Relaxed structures: R-3m Bi(01-12) on Pnma TlF3(010)

4 cells of Bi(01-12) on 3 of TlF3(010), with [01-1-1] along [001]; the film is strained by −0.9% and −2.0% in the plane and +0.9% along its normal. The learned potential PET-MAD placed the film on the substrate, for up to three pairs of terminations. DFT then relaxed up to 6 Å on each side of the interface, with the rest of the substrate held and the rest of the film rigid, and the same atoms of each slab alone.

The interface (Bi32F108Tl36), relaxed in r2SCAN+rVV10:
176
Lattice="4.6944 0 0 0 17.9364 0 0 0 46.08" pbc="T T F"
F 3.861 0.972 7.01
F 3.186 3.962 7.007
F 3.861 6.951 7.01
F 3.186 9.941 7.007
F 3.861 12.93 7.01
F 3.186 15.92 7.007
F 1.648 0.248 8.123
F 0.702 3.237 8.129
F 1.648 6.227 8.123
F 0.702 9.216 8.129
F 1.648 12.206 8.123
F 0.702 15.195 8.129
Tl 2.62 2.244 8.275
Tl 4.426 5.233 8.277
Tl 2.62 8.223 8.275
Tl 4.426 11.211 8.277
Tl 2.62 14.202 8.275
Tl 4.426 17.19 8.277
F 3.937 0.983 9.611
F 3.105 3.977 9.61
F 3.937 6.962 9.611
F 3.105 9.955 9.61
F 3.937 12.941 9.611
F 3.105 15.934 9.61
F 1.609 2.034 10.475
F 0.74 5.021 10.475
F 1.609 8.013 10.475
F 0.74 11 10.475
F 1.609 13.992 10.475
F 0.74 16.979 10.475
Tl 0.202 0.774 11.774
F 4.123 2.785 11.79
Tl 2.146 3.764 11.774
F 2.919 5.774 11.791
Tl 0.202 6.753 11.774
F 4.123 8.764 11.79
Tl 2.146 9.743 11.774
F 2.919 11.753 11.791
Tl 0.202 12.732 11.774
F 4.123 14.743 11.79
Tl 2.146 15.722 11.774
F 2.919 17.732 11.791
F 1.638 2.001 13.05
F 0.709 4.99 13.05
F 1.638 7.98 13.05
F 0.709 10.969 13.05
F 1.638 13.959 13.05
F 0.709 16.948 13.05
F 3.986 0.988 13.968
F 3.056 3.978 13.968
F 3.986 6.967 13.968
F 3.056 9.957 13.968
F 3.986 12.946 13.968
F 3.056 15.935 13.968
F 1.782 0.183 15.248
Tl 2.546 2.21 15.248
F 0.565 3.172 15.248
Tl 4.495 5.199 15.248
F 1.782 6.162 15.248
Tl 2.546 8.188 15.248
F 0.565 9.151 15.248
Tl 4.495 11.178 15.248
F 1.782 12.14 15.248
Tl 2.546 14.167 15.248
F 0.565 15.13 15.248
Tl 4.495 17.157 15.248
F 3.986 0.988 16.528
F 3.056 3.978 16.528
F 3.986 6.967 16.528
F 3.056 9.957 16.528
F 3.986 12.946 16.528
F 3.056 15.935 16.528
F 1.638 2.001 17.447
F 0.709 4.99 17.447
F 1.638 7.98 17.447
F 0.709 10.969 17.447
F 1.638 13.959 17.447
F 0.709 16.948 17.447
Tl 0.199 0.78 18.727
F 4.129 2.807 18.727
Tl 2.148 3.769 18.727
F 2.912 5.796 18.727
Tl 0.199 6.758 18.727
F 4.129 8.785 18.727
Tl 2.148 9.748 18.727
F 2.912 11.775 18.727
Tl 0.199 12.737 18.727
F 4.129 14.764 18.727
Tl 2.148 15.727 18.727
F 2.912 17.753 18.727
F 1.638 2.001 20.006
F 0.709 4.99 20.006
F 1.638 7.98 20.006
F 0.709 10.969 20.006
F 1.638 13.959 20.006
F 0.709 16.948 20.006
F 3.986 0.988 20.925
F 3.056 3.978 20.925
F 3.986 6.967 20.925
F 3.056 9.957 20.925
F 3.986 12.946 20.925
F 3.056 15.935 20.925
Tl 2.553 2.184 22.164
Tl 4.499 5.174 22.157
Tl 2.555 8.168 22.159
Tl 4.494 11.151 22.16
Tl 2.547 14.143 22.155
Tl 4.494 17.137 22.162
F 1.777 0.15 22.262
F 0.583 3.143 22.257
F 1.778 6.134 22.258
F 0.583 9.123 22.26
F 1.77 12.11 22.255
F 0.571 15.099 22.256
F 3.954 0.945 23.542
F 3.1 3.921 23.549
F 3.958 6.913 23.541
F 3.103 9.906 23.545
F 3.949 12.889 23.543
F 3.093 15.881 23.541
F 1.663 1.94 24.45
F 0.706 4.931 24.419
F 1.665 7.933 24.424
F 0.709 10.917 24.433
F 1.645 13.897 24.409
F 0.695 16.905 24.429
Tl 0.231 0.783 25.649
Tl 2.113 3.766 25.637
Tl 0.254 6.756 25.617
Tl 2.125 9.748 25.642
Tl 0.238 12.735 25.63
Tl 2.098 15.713 25.618
F 3.066 5.757 26.047
F 4.02 8.755 26.049
F 3.985 14.732 26.042
F 3.033 17.708 26.045
F 4.006 2.791 26.066
F 3.044 11.745 26.069
F 1.53 2.077 27.101
F 0.841 5.049 27.063
F 1.535 8.004 27.073
F 0.821 11.03 27.078
F 1.502 14.02 27.059
F 0.825 16.948 27.073
Bi 3.703 5.045 29.103
Bi 3.68 14.004 29.119
Bi 3.626 0.56 29.211
Bi 3.727 9.529 29.189
Bi 1.004 2.78 29.542
Bi 1.062 7.283 29.543
Bi 1.051 11.774 29.549
Bi 0.98 16.275 29.536
Bi 3.347 5.046 32.227
Bi 3.357 14.006 32.221
Bi 3.337 0.564 32.297
Bi 3.345 9.528 32.265
Bi 1.305 2.816 32.645
Bi 1.306 7.277 32.643
Bi 1.311 11.776 32.648
Bi 1.311 16.236 32.638
Bi 3.716 0.55 35.833
Bi 3.716 5.035 35.833
Bi 3.716 9.519 35.833
Bi 3.716 14.003 35.833
Bi 1.089 2.794 35.956
Bi 1.089 7.278 35.956
Bi 1.089 11.762 35.956
Bi 1.089 16.246 35.956
Bi 3.491 0.557 38.885
Bi 3.491 5.041 38.885
Bi 3.491 9.525 38.885
Bi 3.491 14.009 38.885
Bi 1.471 2.8 39.077
Bi 1.471 7.284 39.077
Bi 1.471 11.768 39.077
Bi 1.471 16.252 39.077

The strained slab of R-3m Bi(01-12) alone (Bi32), relaxed in r2SCAN+rVV10:
32
Lattice="4.6944 0 0 0 17.9364 0 0 0 23.04" pbc="T T F"
Bi 3.857 0.561 6.613
Bi 3.856 5.045 6.614
Bi 3.857 9.529 6.614
Bi 3.857 14.014 6.613
Bi 1.198 2.804 6.902
Bi 1.198 7.287 6.902
Bi 1.198 11.772 6.901
Bi 1.198 16.256 6.901
Bi 3.578 0.558 9.689
Bi 3.578 5.042 9.689
Bi 3.578 9.526 9.689
Bi 3.578 14.011 9.688
Bi 1.503 2.8 9.953
Bi 1.503 7.284 9.953
Bi 1.503 11.768 9.953
Bi 1.503 16.253 9.953
Bi 3.81 0.57 13.183
Bi 3.81 5.054 13.183
Bi 3.81 9.538 13.183
Bi 3.81 14.022 13.183
Bi 1.184 2.813 13.306
Bi 1.184 7.297 13.306
Bi 1.184 11.781 13.306
Bi 1.184 16.265 13.306
Bi 3.586 0.576 16.235
Bi 3.586 5.06 16.235
Bi 3.586 9.544 16.235
Bi 3.586 14.028 16.235
Bi 1.565 2.819 16.426
Bi 1.565 7.303 16.426
Bi 1.565 11.787 16.426
Bi 1.565 16.271 16.426
